Relaxed structures from a DFT study of MeSO3H adsorbed on Mo(110), with half a layer of O in threefold hollows (2×1)

They can include metastable forms and reference structures, such as a clean host or a free molecule. Learned potentials proposed many of the starting structures, and made any amorphous part.

A slab (CH4Mo64O11S), relaxed in r2SCAN+rVV10 with the first 32 atoms held:
81
Lattice="10.8912 0 0 -3.6304 10.2683 0 0 0 29" pbc="T T F"
Mo 0.908 1.284 5
Mo 3.63 1.284 5
Mo 6.353 1.284 5
Mo 9.076 1.284 5
Mo 0 3.851 5
Mo 2.723 3.851 5
Mo 5.446 3.851 5
Mo 8.168 3.851 5
Mo -0.908 6.418 5
Mo 1.815 6.418 5
Mo 4.538 6.418 5
Mo 7.261 6.418 5
Mo -1.815 8.985 5
Mo 0.908 8.985 5
Mo 3.63 8.985 5
Mo 6.353 8.985 5
Mo 0 0 7.223
Mo 2.723 0 7.223
Mo 5.446 0 7.223
Mo 8.168 0 7.223
Mo -0.908 2.567 7.223
Mo 1.815 2.567 7.223
Mo 4.538 2.567 7.223
Mo 7.261 2.567 7.223
Mo -1.815 5.134 7.223
Mo 0.908 5.134 7.223
Mo 3.63 5.134 7.223
Mo 6.353 5.134 7.223
Mo -2.723 7.701 7.223
Mo 0 7.701 7.223
Mo 2.723 7.701 7.223
Mo 5.446 7.701 7.223
Mo 3.607 1.301 9.431
Mo 9.063 1.296 9.427
Mo 8.147 3.867 9.413
Mo 1.803 6.438 9.418
Mo 7.246 6.438 9.439
Mo 0.897 9.001 9.432
Mo 6.332 8.998 9.426
Mo 0.895 1.283 9.468
Mo 6.342 1.294 9.481
Mo 0 3.859 9.481
Mo 2.71 3.868 9.451
Mo 5.435 3.861 9.5
Mo -0.915 6.428 9.477
Mo 4.531 6.429 9.488
Mo -1.821 8.991 9.481
Mo 3.633 8.993 9.483
Mo 5.335 0.12 11.626
Mo 10.796 0.09 11.625
Mo 9.848 2.689 11.594
Mo 8.966 5.199 11.632
Mo 2.626 7.732 11.639
Mo 8.053 7.809 11.633
Mo 7.302 2.531 11.683
Mo 1.805 2.565 11.692
Mo 4.466 2.583 11.667
Mo 0.874 5.144 11.658
Mo 6.363 5.094 11.685
Mo 3.479 5.25 11.674
Mo 0.025 7.685 11.696
Mo 5.471 7.668 11.696
Mo 4.562 10.22 11.7
Mo -0.908 10.252 11.676
O 1.327 0.907 12.835
O 6.777 0.898 12.82
O 5.92 3.453 12.822
O -0.527 6.069 12.811
O 4.978 6.058 12.818
O -1.401 8.628 12.805
O 4.003 8.602 12.806
O 0.423 3.476 12.984
O 3.235 3.387 13.26
H 0.695 3.441 13.94
H 3.211 1.013 14.795
H 4.874 1.721 14.867
S 3.197 3.361 14.856
C 3.852 1.772 15.242
O 1.792 3.382 15.21
O 4.046 4.386 15.357
H 3.838 1.695 16.329

A slab (CH4Mo64O11S), relaxed in r2SCAN+rVV10 with the first 32 atoms held:
81
Lattice="10.8912 0 0 -3.6304 10.2683 0 0 0 29" pbc="T T F"
Mo 0.908 1.284 5
Mo 3.63 1.284 5
Mo 6.353 1.284 5
Mo 9.076 1.284 5
Mo 0 3.851 5
Mo 2.723 3.851 5
Mo 5.446 3.851 5
Mo 8.168 3.851 5
Mo -0.908 6.418 5
Mo 1.815 6.418 5
Mo 4.538 6.418 5
Mo 7.261 6.418 5
Mo -1.815 8.985 5
Mo 0.908 8.985 5
Mo 3.63 8.985 5
Mo 6.353 8.985 5
Mo 0 0 7.223
Mo 2.723 0 7.223
Mo 5.446 0 7.223
Mo 8.168 0 7.223
Mo -0.908 2.567 7.223
Mo 1.815 2.567 7.223
Mo 4.538 2.567 7.223
Mo 7.261 2.567 7.223
Mo -1.815 5.134 7.223
Mo 0.908 5.134 7.223
Mo 3.63 5.134 7.223
Mo 6.353 5.134 7.223
Mo -2.723 7.701 7.223
Mo 0 7.701 7.223
Mo 2.723 7.701 7.223
Mo 5.446 7.701 7.223
Mo 3.618 1.296 9.428
Mo 9.054 1.299 9.435
Mo 2.701 3.867 9.411
Mo 1.8 6.439 9.437
Mo 7.247 6.438 9.417
Mo 0.885 8.997 9.423
Mo 6.341 9.002 9.434
Mo 0.897 1.293 9.481
Mo 6.342 1.284 9.468
Mo -0.011 3.859 9.501
Mo 5.445 3.859 9.479
Mo 8.156 3.868 9.451
Mo -0.915 6.43 9.487
Mo 4.531 6.428 9.477
Mo -1.814 8.993 9.484
Mo 3.626 8.993 9.483
Mo 5.346 0.083 11.624
Mo 10.781 0.118 11.631
Mo 4.401 2.695 11.591
Mo 3.521 5.2 11.631
Mo 8.071 7.73 11.638
Mo 2.602 7.807 11.633
Mo 1.858 2.532 11.682
Mo 7.252 2.564 11.687
Mo 9.913 2.58 11.672
Mo 0.916 5.099 11.679
Mo 6.315 5.145 11.657
Mo 8.92 5.254 11.67
Mo 0.021 7.663 11.696
Mo 5.467 7.686 11.696
Mo -0.883 10.215 11.699
Mo 4.539 10.255 11.689
O 1.338 0.901 12.811
O 6.753 0.911 12.821
O 0.483 3.462 12.825
O -0.467 6.049 12.838
O 4.919 6.069 12.813
O -1.445 8.598 12.811
O 4.037 8.627 12.802
O 5.876 3.475 12.991
O 8.698 3.442 13.241
H 6.134 3.425 13.944
S 8.669 3.082 14.798
O 9.21 1.771 14.969
H -0.158 4.13 15.049
O 7.318 3.356 15.237
H -1.523 5.279 15.241
C -1.143 4.289 15.483
H -1.141 4.12 16.559

A slab (CH4Mo64O11S), relaxed in r2SCAN+rVV10 with the first 32 atoms held:
81
Lattice="10.8912 0 0 -3.6304 10.2683 0 0 0 29" pbc="T T F"
Mo 0.908 1.284 5
Mo 3.63 1.284 5
Mo 6.353 1.284 5
Mo 9.076 1.284 5
Mo 0 3.851 5
Mo 2.723 3.851 5
Mo 5.446 3.851 5
Mo 8.168 3.851 5
Mo -0.908 6.418 5
Mo 1.815 6.418 5
Mo 4.538 6.418 5
Mo 7.261 6.418 5
Mo -1.815 8.985 5
Mo 0.908 8.985 5
Mo 3.63 8.985 5
Mo 6.353 8.985 5
Mo 0 0 7.223
Mo 2.723 0 7.223
Mo 5.446 0 7.223
Mo 8.168 0 7.223
Mo -0.908 2.567 7.223
Mo 1.815 2.567 7.223
Mo 4.538 2.567 7.223
Mo 7.261 2.567 7.223
Mo -1.815 5.134 7.223
Mo 0.908 5.134 7.223
Mo 3.63 5.134 7.223
Mo 6.353 5.134 7.223
Mo -2.723 7.701 7.223
Mo 0 7.701 7.223
Mo 2.723 7.701 7.223
Mo 5.446 7.701 7.223
Mo 3.613 1.296 9.429
Mo 9.059 1.309 9.419
Mo 2.703 3.856 9.423
Mo 8.143 3.869 9.432
Mo 1.798 6.442 9.444
Mo 7.239 6.428 9.426
Mo 0.897 8.991 9.443
Mo 6.338 9 9.423
Mo 0.903 1.289 9.481
Mo 6.346 1.293 9.483
Mo -0.002 3.861 9.482
Mo 5.436 3.859 9.49
Mo -0.913 6.427 9.486
Mo 4.528 6.431 9.487
Mo -1.817 8.989 9.482
Mo 3.626 8.993 9.484
Mo 5.338 0.07 11.624
Mo 10.787 0.088 11.616
Mo 4.429 2.641 11.639
Mo 9.869 2.645 11.626
Mo 3.519 5.183 11.599
Mo 8.949 5.212 11.63
Mo 8.044 7.772 11.628
Mo 1.833 2.532 11.693
Mo 7.271 2.543 11.701
Mo 0.913 5.092 11.681
Mo 6.358 5.106 11.713
Mo 0.011 7.669 11.722
Mo 5.464 7.67 11.682
Mo 2.593 7.751 11.708
Mo -0.886 10.235 11.7
Mo 4.565 10.258 11.666
O 1.305 0.912 12.808
O 6.756 0.905 12.814
O 0.393 3.472 12.805
O 5.833 3.476 12.828
O -0.519 6.029 12.806
O 4.905 6.051 12.846
O -1.45 8.617 12.798
O 4.122 8.684 12.81
O 2.61 6.952 14.032
H 3.531 6.648 14.192
O 0.675 8.156 14.766
H 2.998 9.717 14.762
S 1.911 7.697 15.317
C 2.974 9.066 15.634
H 3.967 8.694 15.878
O 1.964 6.788 16.412
H 2.539 9.573 16.495

A slab (CH4Mo64O11S), relaxed in r2SCAN+rVV10 with the first 32 atoms held:
81
Lattice="10.8912 0 0 -3.6304 10.2683 0 0 0 29" pbc="T T F"
Mo 0.908 1.284 5
Mo 3.63 1.284 5
Mo 6.353 1.284 5
Mo 9.076 1.284 5
Mo 0 3.851 5
Mo 2.723 3.851 5
Mo 5.446 3.851 5
Mo 8.168 3.851 5
Mo -0.908 6.418 5
Mo 1.815 6.418 5
Mo 4.538 6.418 5
Mo 7.261 6.418 5
Mo -1.815 8.985 5
Mo 0.908 8.985 5
Mo 3.63 8.985 5
Mo 6.353 8.985 5
Mo 0 0 7.223
Mo 2.723 0 7.223
Mo 5.446 0 7.223
Mo 8.168 0 7.223
Mo -0.908 2.567 7.223
Mo 1.815 2.567 7.223
Mo 4.538 2.567 7.223
Mo 7.261 2.567 7.223
Mo -1.815 5.134 7.223
Mo 0.908 5.134 7.223
Mo 3.63 5.134 7.223
Mo 6.353 5.134 7.223
Mo -2.723 7.701 7.223
Mo 0 7.701 7.223
Mo 2.723 7.701 7.223
Mo 5.446 7.701 7.223
Mo 3.623 1.301 9.447
Mo 9.054 1.298 9.423
Mo 2.706 3.865 9.426
Mo 8.155 3.873 9.425
Mo 1.802 6.435 9.438
Mo 7.24 6.434 9.42
Mo 0.888 8.997 9.436
Mo 6.335 9.001 9.421
Mo 0.904 1.292 9.472
Mo 6.34 1.293 9.517
Mo -0.007 3.861 9.48
Mo 5.44 3.864 9.481
Mo -0.914 6.426 9.481
Mo 4.535 6.423 9.483
Mo -1.827 8.982 9.466
Mo 3.618 8.999 9.492
Mo 10.769 0.103 11.615
Mo 9.863 2.649 11.637
Mo 3.528 5.169 11.633
Mo 8.966 5.233 11.63
Mo 2.611 7.825 11.646
Mo 8.063 7.79 11.614
Mo 1.779 2.564 11.668
Mo 7.279 2.556 11.675
Mo 4.383 2.67 11.662
Mo 0.931 5.12 11.701
Mo 6.369 5.095 11.69
Mo 0 7.676 11.691
Mo 5.466 7.664 11.693
Mo 4.59 10.23 11.694
Mo -0.924 10.254 11.676
Mo 1.713 10.264 11.673
O 1.296 0.926 12.807
O 0.372 3.502 12.813
O 5.899 3.486 12.829
O 4.924 6.039 12.798
O -0.514 6.053 12.812
O -1.416 8.602 12.827
O 4.069 8.609 12.828
O 6.864 0.904 12.961
O 4.165 0.923 13.249
H 6.612 0.943 13.925
S 4.224 1.139 14.823
H -1.369 10.162 15.043
O 3.574 2.375 15.111
H 0.096 9.127 15.105
O 5.606 0.958 15.226
C -0.357 10.061 15.432
H -0.341 10.144 16.518

A slab (CH4Mo64O11S), relaxed in r2SCAN+rVV10 with the first 32 atoms held:
81
Lattice="10.8912 0 0 -3.6304 10.2683 0 0 0 29" pbc="T T F"
Mo 0.908 1.284 5
Mo 3.63 1.284 5
Mo 6.353 1.284 5
Mo 9.076 1.284 5
Mo 0 3.851 5
Mo 2.723 3.851 5
Mo 5.446 3.851 5
Mo 8.168 3.851 5
Mo -0.908 6.418 5
Mo 1.815 6.418 5
Mo 4.538 6.418 5
Mo 7.261 6.418 5
Mo -1.815 8.985 5
Mo 0.908 8.985 5
Mo 3.63 8.985 5
Mo 6.353 8.985 5
Mo 0 0 7.223
Mo 2.723 0 7.223
Mo 5.446 0 7.223
Mo 8.168 0 7.223
Mo -0.908 2.567 7.223
Mo 1.815 2.567 7.223
Mo 4.538 2.567 7.223
Mo 7.261 2.567 7.223
Mo -1.815 5.134 7.223
Mo 0.908 5.134 7.223
Mo 3.63 5.134 7.223
Mo 6.353 5.134 7.223
Mo -2.723 7.701 7.223
Mo 0 7.701 7.223
Mo 2.723 7.701 7.223
Mo 5.446 7.701 7.223
Mo 3.605 1.293 9.415
Mo 9.057 1.303 9.446
Mo 2.705 3.867 9.42
Mo 1.799 6.438 9.426
Mo 7.24 6.427 9.426
Mo 0.895 9.005 9.419
Mo 6.338 9.001 9.427
Mo 0.885 1.307 9.492
Mo 6.348 1.279 9.468
Mo 5.447 3.849 9.477
Mo -0.016 3.872 9.51
Mo 8.163 3.86 9.464
Mo -0.898 6.44 9.472
Mo 4.543 6.415 9.485
Mo -1.825 8.993 9.477
Mo 3.628 8.989 9.48
Mo 5.331 0.083 11.614
Mo 10.769 0.099 11.635
Mo 4.412 2.636 11.597
Mo 3.518 5.224 11.627
Mo 8.941 5.259 11.607
Mo 2.62 7.777 11.63
Mo 8.08 7.79 11.609
Mo 1.82 2.541 11.688
Mo 7.254 2.507 11.701
Mo 9.881 2.588 11.741
Mo 0.948 5.088 11.687
Mo 6.381 5.107 11.721
Mo 0.021 7.7 11.677
Mo 5.47 7.664 11.69
Mo -0.894 10.236 11.689
Mo 4.544 10.215 11.689
O 1.324 0.911 12.815
O 6.734 0.856 12.82
O 5.794 3.426 12.804
O 4.942 6.04 12.823
O -1.398 8.611 12.816
O 4.039 8.593 12.814
O 0.46 3.496 12.851
O -0.377 6.033 12.993
O 8.628 2.833 13.649
O 7.866 5.154 13.627
H -0.461 5.85 13.945
S 8.404 4.051 14.504
H 6.26 3.297 14.994
O -1.327 4.479 15.23
C 7.109 3.611 15.599
H 7.48 2.805 16.229
H 6.877 4.495 16.191

A slab (CH4Mo64O11S), relaxed in r2SCAN+rVV10 with the first 32 atoms held:
81
Lattice="10.8912 0 0 -3.6304 10.2683 0 0 0 29" pbc="T T F"
Mo 0.908 1.284 5
Mo 3.63 1.284 5
Mo 6.353 1.284 5
Mo 9.076 1.284 5
Mo 0 3.851 5
Mo 2.723 3.851 5
Mo 5.446 3.851 5
Mo 8.168 3.851 5
Mo -0.908 6.418 5
Mo 1.815 6.418 5
Mo 4.538 6.418 5
Mo 7.261 6.418 5
Mo -1.815 8.985 5
Mo 0.908 8.985 5
Mo 3.63 8.985 5
Mo 6.353 8.985 5
Mo 0 0 7.223
Mo 2.723 0 7.223
Mo 5.446 0 7.223
Mo 8.168 0 7.223
Mo -0.908 2.567 7.223
Mo 1.815 2.567 7.223
Mo 4.538 2.567 7.223
Mo 7.261 2.567 7.223
Mo -1.815 5.134 7.223
Mo 0.908 5.134 7.223
Mo 3.63 5.134 7.223
Mo 6.353 5.134 7.223
Mo -2.723 7.701 7.223
Mo 0 7.701 7.223
Mo 2.723 7.701 7.223
Mo 5.446 7.701 7.223
Mo 3.611 1.289 9.425
Mo 9.05 1.302 9.432
Mo 2.71 3.875 9.442
Mo 8.146 3.864 9.428
Mo 1.812 6.422 9.442
Mo 7.248 6.435 9.42
Mo 0.89 8.998 9.428
Mo 6.337 9.012 9.419
Mo 0.906 1.293 9.481
Mo 6.342 1.294 9.493
Mo -0.006 3.858 9.482
Mo 5.429 3.87 9.493
Mo -0.909 6.422 9.482
Mo 4.537 6.431 9.479
Mo -1.82 8.991 9.482
Mo 3.624 8.996 9.48
Mo 5.336 0.072 11.642
Mo 10.773 0.075 11.626
Mo 4.415 2.623 11.602
Mo 9.85 2.641 11.629
Mo 8.949 5.215 11.632
Mo 2.62 7.773 11.613
Mo 8.066 7.782 11.618
Mo 1.821 2.518 11.682
Mo 7.267 2.54 11.715
Mo 0.904 5.095 11.687
Mo 6.369 5.112 11.673
Mo 3.497 5.169 11.747
Mo 0.024 7.666 11.697
Mo 5.467 7.679 11.665
Mo -0.889 10.228 11.696
Mo 4.546 10.242 11.7
O 1.297 0.898 12.803
O 6.738 0.91 12.826
O 0.386 3.462 12.792
O -0.512 6.04 12.808
O 5.046 6.107 12.831
O -1.418 8.607 12.809
O 4.037 8.603 12.808
O 5.822 3.488 12.875
O 3.016 4.66 13.865
H 5.371 3.905 14.219
H 4.369 6.921 14.883
O 5.04 4.183 15.164
S 3.603 4.728 15.224
C 3.791 6.42 15.655
H 2.788 6.837 15.732
O 2.854 4.058 16.228
H 4.29 6.453 16.622

A slab (CH4Mo64O11S), relaxed in r2SCAN+rVV10 with the first 32 atoms held:
81
Lattice="10.8912 0 0 -3.6304 10.2683 0 0 0 29" pbc="T T F"
Mo 0.908 1.284 5
Mo 3.63 1.284 5
Mo 6.353 1.284 5
Mo 9.076 1.284 5
Mo 0 3.851 5
Mo 2.723 3.851 5
Mo 5.446 3.851 5
Mo 8.168 3.851 5
Mo -0.908 6.418 5
Mo 1.815 6.418 5
Mo 4.538 6.418 5
Mo 7.261 6.418 5
Mo -1.815 8.985 5
Mo 0.908 8.985 5
Mo 3.63 8.985 5
Mo 6.353 8.985 5
Mo 0 0 7.223
Mo 2.723 0 7.223
Mo 5.446 0 7.223
Mo 8.168 0 7.223
Mo -0.908 2.567 7.223
Mo 1.815 2.567 7.223
Mo 4.538 2.567 7.223
Mo 7.261 2.567 7.223
Mo -1.815 5.134 7.223
Mo 0.908 5.134 7.223
Mo 3.63 5.134 7.223
Mo 6.353 5.134 7.223
Mo -2.723 7.701 7.223
Mo 0 7.701 7.223
Mo 2.723 7.701 7.223
Mo 5.446 7.701 7.223
Mo 3.612 1.297 9.427
Mo 9.059 1.309 9.423
Mo 2.704 3.856 9.421
Mo 8.143 3.87 9.433
Mo 1.8 6.44 9.436
Mo 7.239 6.432 9.43
Mo 0.905 8.989 9.445
Mo 6.34 9.001 9.421
Mo 0.902 1.289 9.483
Mo 6.346 1.294 9.48
Mo -0.005 3.858 9.479
Mo 5.437 3.86 9.491
Mo -0.914 6.424 9.484
Mo 4.523 6.439 9.49
Mo -1.814 8.989 9.483
Mo 3.63 8.997 9.481
Mo 5.342 0.086 11.611
Mo 10.789 0.078 11.62
Mo 4.427 2.639 11.641
Mo 9.868 2.648 11.628
Mo 3.501 5.205 11.598
Mo 8.945 5.21 11.631
Mo 8.043 7.781 11.634
Mo 1.836 2.526 11.696
Mo 7.272 2.547 11.7
Mo 0.909 5.083 11.671
Mo 6.352 5.109 11.718
Mo 0.002 7.663 11.692
Mo 2.602 7.725 11.739
Mo 5.463 7.677 11.679
Mo -0.886 10.232 11.697
Mo 4.561 10.243 11.674
O 1.303 0.907 12.809
O 6.76 0.913 12.795
O 0.398 3.466 12.813
O 5.826 3.478 12.825
O -0.513 6.02 12.807
O -1.417 8.605 12.81
O 4.128 8.665 12.823
O 4.901 6.053 12.88
O 1.925 7.576 13.849
H 4.274 6.455 14.201
H 1.851 4.863 14.651
O 3.884 6.741 15.113
S 2.387 7.099 15.171
C 1.573 5.563 15.441
H 0.501 5.754 15.406
O 2.155 7.976 16.261
H 1.882 5.192 16.416

A slab (CH4Mo64O11S), relaxed in r2SCAN+rVV10 with the first 32 atoms held:
81
Lattice="10.8912 0 0 -3.6304 10.2683 0 0 0 29" pbc="T T F"
Mo 0.908 1.284 5
Mo 3.63 1.284 5
Mo 6.353 1.284 5
Mo 9.076 1.284 5
Mo 0 3.851 5
Mo 2.723 3.851 5
Mo 5.446 3.851 5
Mo 8.168 3.851 5
Mo -0.908 6.418 5
Mo 1.815 6.418 5
Mo 4.538 6.418 5
Mo 7.261 6.418 5
Mo -1.815 8.985 5
Mo 0.908 8.985 5
Mo 3.63 8.985 5
Mo 6.353 8.985 5
Mo 0 0 7.223
Mo 2.723 0 7.223
Mo 5.446 0 7.223
Mo 8.168 0 7.223
Mo -0.908 2.567 7.223
Mo 1.815 2.567 7.223
Mo 4.538 2.567 7.223
Mo 7.261 2.567 7.223
Mo -1.815 5.134 7.223
Mo 0.908 5.134 7.223
Mo 3.63 5.134 7.223
Mo 6.353 5.134 7.223
Mo -2.723 7.701 7.223
Mo 0 7.701 7.223
Mo 2.723 7.701 7.223
Mo 5.446 7.701 7.223
Mo 3.618 1.301 9.438
Mo 9.055 1.3 9.42
Mo 2.703 3.863 9.436
Mo 8.15 3.867 9.421
Mo 1.808 6.435 9.447
Mo 7.239 6.432 9.423
Mo 0.891 8.999 9.426
Mo 6.34 9.007 9.425
Mo 0.901 1.291 9.481
Mo 6.351 1.289 9.483
Mo -0.012 3.848 9.466
Mo 5.434 3.865 9.492
Mo -0.911 6.426 9.472
Mo 4.525 6.428 9.517
Mo -1.822 8.996 9.48
Mo 3.625 8.998 9.48
Mo 5.343 0.034 11.633
Mo 10.781 0.099 11.63
Mo 4.426 2.691 11.646
Mo 9.879 2.657 11.614
Mo 8.954 5.238 11.615
Mo 8.048 7.783 11.637
Mo 1.815 2.542 11.691
Mo 7.281 2.53 11.693
Mo 0.891 5.12 11.677
Mo 3.529 5.129 11.673
Mo 6.406 5.096 11.694
Mo -0.036 7.698 11.668
Mo 5.463 7.691 11.675
Mo 2.567 7.804 11.662
Mo 4.554 10.229 11.69
Mo -0.884 10.254 11.701
O 1.302 0.919 12.812
O 6.74 0.905 12.798
O 0.399 3.468 12.827
O 5.884 3.475 12.828
O -0.519 6.06 12.807
O -1.443 8.636 12.813
O 4.084 8.62 12.829
O 5.05 6.038 12.961
O 2.35 6.059 13.249
H 4.799 6.075 13.925
S 2.412 6.276 14.823
H 0.446 5.035 15.044
H 1.909 3.996 15.105
O 1.764 7.513 15.11
O 3.793 6.092 15.226
C 1.458 4.931 15.433
H 1.476 5.013 16.519

A slab (CH4Mo64O11S), relaxed in r2SCAN+rVV10 with the first 32 atoms held:
81
Lattice="10.8912 0 0 -3.6304 10.2683 0 0 0 29" pbc="T T F"
Mo 0.908 1.284 5
Mo 3.63 1.284 5
Mo 6.353 1.284 5
Mo 9.076 1.284 5
Mo 0 3.851 5
Mo 2.723 3.851 5
Mo 5.446 3.851 5
Mo 8.168 3.851 5
Mo -0.908 6.418 5
Mo 1.815 6.418 5
Mo 4.538 6.418 5
Mo 7.261 6.418 5
Mo -1.815 8.985 5
Mo 0.908 8.985 5
Mo 3.63 8.985 5
Mo 6.353 8.985 5
Mo 0 0 7.223
Mo 2.723 0 7.223
Mo 5.446 0 7.223
Mo 8.168 0 7.223
Mo -0.908 2.567 7.223
Mo 1.815 2.567 7.223
Mo 4.538 2.567 7.223
Mo 7.261 2.567 7.223
Mo -1.815 5.134 7.223
Mo 0.908 5.134 7.223
Mo 3.63 5.134 7.223
Mo 6.353 5.134 7.223
Mo -2.723 7.701 7.223
Mo 0 7.701 7.223
Mo 2.723 7.701 7.223
Mo 5.446 7.701 7.223
Mo 3.614 1.302 9.43
Mo 9.053 1.298 9.423
Mo 2.702 3.865 9.441
Mo 8.153 3.865 9.415
Mo 7.245 6.431 9.418
Mo 0.893 8.999 9.431
Mo 6.334 9.004 9.427
Mo 0.902 1.291 9.482
Mo 6.35 1.294 9.482
Mo -0.015 3.847 9.463
Mo 5.437 3.858 9.484
Mo -0.912 6.422 9.468
Mo 1.81 6.433 9.456
Mo 4.521 6.429 9.503
Mo -1.827 8.998 9.474
Mo 3.623 8.992 9.49
Mo 5.329 0.069 11.634
Mo 10.773 0.087 11.634
Mo 4.434 2.662 11.648
Mo 9.881 2.675 11.617
Mo 8.985 5.241 11.605
Mo 8.047 7.792 11.621
Mo 2.722 0.004 11.688
Mo 7.287 2.528 11.688
Mo 1.815 2.556 11.694
Mo 0.903 5.139 11.695
Mo 6.385 5.103 11.677
Mo 3.56 5.155 11.675
Mo -0.056 7.701 11.664
Mo 5.455 7.673 11.681
Mo 2.581 7.786 11.716
Mo 4.553 10.233 11.688
O 1.287 0.931 12.807
O 6.758 0.915 12.807
O 0.4 3.474 12.83
O 5.868 3.475 12.805
O 5.023 6.044 12.811
O -0.526 6.062 12.821
O -1.447 8.648 12.81
O 4.107 8.627 12.834
H 1.385 8.69 12.803
O 2.328 5.975 13.234
O 3.226 4.15 14.571
S 2.673 5.468 14.746
H 0.5 4.594 14.905
C 1.063 5.35 15.446
H 0.586 6.326 15.382
O 3.414 6.495 15.398
H 1.216 5.062 16.486

A slab (CH4Mo64O11S), relaxed in rev-vdW-DF2 with the first 32 atoms held:
81
Lattice="10.9054 0 0 -3.6351 10.2817 0 0 0 29.0377" pbc="T T F"
Mo 0.909 1.286 5.007
Mo 3.635 1.286 5.007
Mo 6.361 1.286 5.007
Mo 9.088 1.286 5.007
Mo 0 3.856 5.007
Mo 2.727 3.856 5.007
Mo 5.453 3.856 5.007
Mo 8.179 3.856 5.007
Mo -0.909 6.426 5.007
Mo 1.817 6.426 5.007
Mo 4.544 6.426 5.007
Mo 7.27 6.426 5.007
Mo -1.817 8.997 5.007
Mo 0.909 8.997 5.007
Mo 3.635 8.997 5.007
Mo 6.361 8.997 5.007
Mo 0 0 7.232
Mo 2.727 0 7.232
Mo 5.453 0 7.232
Mo 8.179 0 7.232
Mo -0.909 2.57 7.232
Mo 1.817 2.57 7.232
Mo 4.544 2.57 7.232
Mo 7.27 2.57 7.232
Mo -1.817 5.141 7.232
Mo 0.909 5.141 7.232
Mo 3.635 5.141 7.232
Mo 6.361 5.141 7.232
Mo -2.727 7.711 7.232
Mo 0 7.711 7.232
Mo 2.727 7.711 7.232
Mo 5.453 7.711 7.232
Mo 3.614 1.29 9.435
Mo 9.06 1.304 9.442
Mo 8.155 3.869 9.439
Mo 7.256 6.445 9.43
Mo 0.89 9.01 9.44
Mo 6.344 9.025 9.43
Mo 0.906 1.295 9.493
Mo 6.349 1.295 9.505
Mo -0.008 3.863 9.494
Mo 2.712 3.882 9.453
Mo 5.436 3.875 9.502
Mo -0.912 6.431 9.494
Mo 1.814 6.431 9.453
Mo 4.54 6.438 9.493
Mo -1.824 9.002 9.494
Mo 3.627 9.008 9.492
Mo 10.784 0.082 11.641
Mo 4.419 2.634 11.613
Mo 9.86 2.651 11.644
Mo 8.957 5.228 11.647
Mo 2.621 7.789 11.63
Mo 8.074 7.801 11.633
Mo 5.339 0.078 11.657
Mo 1.814 2.53 11.693
Mo 7.269 2.55 11.725
Mo 0.895 5.108 11.696
Mo 6.368 5.126 11.681
Mo 0.017 7.683 11.707
Mo 5.467 7.698 11.675
Mo -0.898 10.249 11.707
Mo 4.544 10.263 11.709
Mo 3.497 5.18 11.768
O 1.302 0.904 12.828
O 6.75 0.915 12.85
O 0.386 3.471 12.818
O -0.511 6.052 12.832
O -1.415 8.623 12.833
O 4.046 8.62 12.832
O 5.838 3.495 12.895
O 5.054 6.122 12.853
O 3.022 4.648 13.89
H 5.391 3.881 14.264
H 4.39 6.907 14.937
O 5.054 4.147 15.221
S 3.602 4.704 15.267
C 3.8 6.407 15.713
H 2.791 6.832 15.785
O 2.834 4.027 16.27
H 4.299 6.431 16.689

A slab (CH4Mo64O11S), relaxed in vdW-DF2 with the first 32 atoms held:
81
Lattice="11.1831 0 0 -3.7277 10.5435 0 0 0 29.7772" pbc="T T F"
Mo 0.932 1.318 5.134
Mo 3.727 1.318 5.134
Mo 6.523 1.318 5.134
Mo 9.319 1.318 5.134
Mo 0 3.954 5.134
Mo 2.796 3.954 5.134
Mo 5.592 3.954 5.134
Mo 8.387 3.954 5.134
Mo -0.932 6.59 5.134
Mo 1.864 6.59 5.134
Mo 4.66 6.59 5.134
Mo 7.456 6.59 5.134
Mo -1.864 9.226 5.134
Mo 0.932 9.226 5.134
Mo 3.727 9.226 5.134
Mo 6.523 9.226 5.134
Mo 0 0 7.417
Mo 2.796 0 7.417
Mo 5.592 0 7.417
Mo 8.387 0 7.417
Mo -0.932 2.636 7.417
Mo 1.864 2.636 7.417
Mo 4.66 2.636 7.417
Mo 7.456 2.636 7.417
Mo -1.864 5.272 7.417
Mo 0.932 5.272 7.417
Mo 3.727 5.272 7.417
Mo 6.523 5.272 7.417
Mo -2.796 7.907 7.417
Mo 0 7.907 7.417
Mo 2.796 7.907 7.417
Mo 5.592 7.907 7.417
Mo 0.934 1.329 9.737
Mo 3.706 1.326 9.677
Mo 6.515 1.328 9.748
Mo 9.291 1.338 9.684
Mo -0.003 3.962 9.736
Mo 2.782 3.982 9.697
Mo 5.578 3.972 9.747
Mo 8.364 3.968 9.679
Mo -0.932 6.595 9.736
Mo 1.859 6.597 9.693
Mo 4.657 6.6 9.741
Mo 7.441 6.609 9.671
Mo -1.867 9.232 9.738
Mo 0.912 9.241 9.681
Mo 3.724 9.238 9.736
Mo 6.505 9.255 9.67
Mo 11.044 0.081 11.939
Mo 4.518 2.697 11.917
Mo 10.096 2.715 11.942
Mo 9.17 5.356 11.944
Mo 2.671 7.984 11.931
Mo 8.265 7.999 11.929
Mo 5.461 0.078 11.955
Mo 1.881 2.579 11.998
Mo 7.472 2.6 12.028
Mo 0.938 5.223 11.998
Mo 6.554 5.241 11.987
Mo 0.037 7.865 12.01
Mo 5.627 7.882 11.979
Mo -0.901 10.497 12.011
Mo 4.681 10.509 12.015
Mo 3.565 5.314 12.061
O 1.332 0.913 13.125
O 6.92 0.924 13.148
O 0.393 3.546 13.113
O -0.526 6.192 13.127
O 5.183 6.264 13.147
O -1.453 8.829 13.131
O 4.145 8.825 13.133
O 5.981 3.572 13.184
O 3.112 4.779 14.331
H 5.491 4.004 14.731
H 4.585 7.041 15.304
O 5.18 4.239 15.666
S 3.705 4.863 15.703
C 3.996 6.599 16.103
H 3.015 7.066 16.18
O 2.955 4.238 16.765
H 4.514 6.626 17.059
